Relaxed structures from a DFT study of H at the Σ9 (114)[1-10] symmetric tilt grain boundary in bcc W

They can include metastable forms and reference structures, such as a clean host or a free molecule. Learned potentials proposed many of the starting structures, and made any amorphous part.

A slab (HW136), relaxed in r2SCAN with the first 16 atoms held:
137
Lattice="8.9633 0 0 0 9.507 0 0 0 37.62" pbc="T T F"
W 1.118 1.803 18.178
W 5.6 1.803 18.178
W 3.359 6.556 18.178
W 7.84 6.556 18.178
W 3.359 2.422 19.539
W 7.84 2.422 19.539
W 1.118 7.175 19.539
W 5.6 7.175 19.539
W 1.118 4.515 19.801
W 5.6 4.515 19.801
W 3.359 9.269 19.801
W 7.84 9.269 19.801
W 1.118 1.886 20.932
W 5.6 1.886 20.932
W 3.359 6.64 20.932
W 7.84 6.64 20.932
H 0.822 1.785 6.062
W 3.382 2.396 6.507
W 7.839 2.374 6.509
W 1.104 7.12 6.502
W 5.588 7.123 6.507
W 1.106 0.111 7.127
W 5.59 0.123 7.16
W 3.364 4.903 7.158
W 7.825 4.883 7.154
W 1.117 2.872 7.771
W 5.584 2.867 7.769
W 3.345 7.616 7.778
W 7.836 7.612 7.779
W 3.355 0.755 8.503
W 7.83 0.755 8.515
W 1.112 5.507 8.512
W 5.593 5.512 8.517
W 3.355 3.429 9.323
W 7.838 3.426 9.321
W 1.111 8.172 9.327
W 5.593 8.18 9.324
W 1.113 1.298 10.048
W 5.592 1.302 10.057
W 3.353 6.053 10.059
W 7.834 6.054 10.057
W 1.113 3.927 10.79
W 5.596 3.927 10.799
W 3.353 8.683 10.797
W 7.836 8.681 10.8
W 3.352 1.806 11.531
W 7.836 1.805 11.533
W 1.112 6.559 11.535
W 5.594 6.56 11.535
W 3.354 4.454 12.29
W 7.836 4.453 12.29
W 1.114 9.208 12.29
W 5.595 9.207 12.29
W 1.115 2.345 13.04
W 5.596 2.344 13.044
W 3.355 7.098 13.045
W 7.837 7.098 13.044
W 3.356 0.23 13.773
W 7.838 0.23 13.774
W 1.115 4.982 13.773
W 5.597 4.983 13.773
W 3.355 2.862 14.519
W 7.837 2.863 14.52
W 1.115 7.617 14.521
W 5.596 7.617 14.521
W 1.115 0.738 15.262
W 5.596 0.738 15.262
W 3.355 5.491 15.263
W 7.837 5.491 15.262
W 1.115 3.4 16.028
W 5.597 3.401 16.029
W 3.356 8.154 16.029
W 7.838 8.154 16.029
W 3.357 1.265 16.787
W 7.838 1.265 16.787
W 1.116 6.018 16.786
W 5.597 6.018 16.786
W 3.358 3.977 17.466
W 7.84 3.977 17.466
W 1.117 8.73 17.467
W 5.599 8.73 17.467
W 3.359 4.044 21.601
W 7.84 4.044 21.601
W 1.118 8.798 21.601
W 5.6 8.798 21.601
W 3.358 1.349 22.344
W 7.84 1.349 22.344
W 1.117 6.103 22.344
W 5.599 6.103 22.344
W 1.117 3.485 23.084
W 5.599 3.485 23.084
W 3.358 8.239 23.084
W 7.839 8.239 23.084
W 1.118 0.825 23.851
W 5.599 0.825 23.851
W 3.359 5.578 23.851
W 7.84 5.579 23.851
W 3.358 2.949 24.574
W 7.84 2.949 24.574
W 1.118 7.702 24.574
W 5.599 7.702 24.574
W 3.358 0.309 25.321
W 7.839 0.309 25.321
W 1.117 5.062 25.321
W 5.598 5.062 25.321
W 1.116 2.42 26.072
W 5.598 2.42 26.072
W 3.357 7.174 26.072
W 7.839 7.174 26.072
W 3.357 4.537 26.822
W 7.839 4.537 26.822
W 1.116 9.291 26.822
W 5.598 9.291 26.822
W 3.357 1.913 27.557
W 7.838 1.913 27.557
W 1.116 6.667 27.557
W 5.597 6.667 27.557
W 1.117 4.038 28.291
W 5.598 4.038 28.291
W 3.357 8.791 28.291
W 7.839 8.791 28.291
W 1.116 1.367 29.102
W 5.597 1.367 29.102
W 3.357 6.121 29.102
W 7.838 6.121 29.102
W 3.357 3.468 29.842
W 7.839 3.468 29.842
W 1.116 8.222 29.842
W 5.598 8.222 29.841
W 3.355 0.739 30.455
W 7.836 0.739 30.455
W 1.114 5.493 30.455
W 5.595 5.493 30.455
W 1.114 2.983 31.11
W 5.595 2.983 31.11
W 3.354 7.736 31.11
W 7.836 7.736 31.11
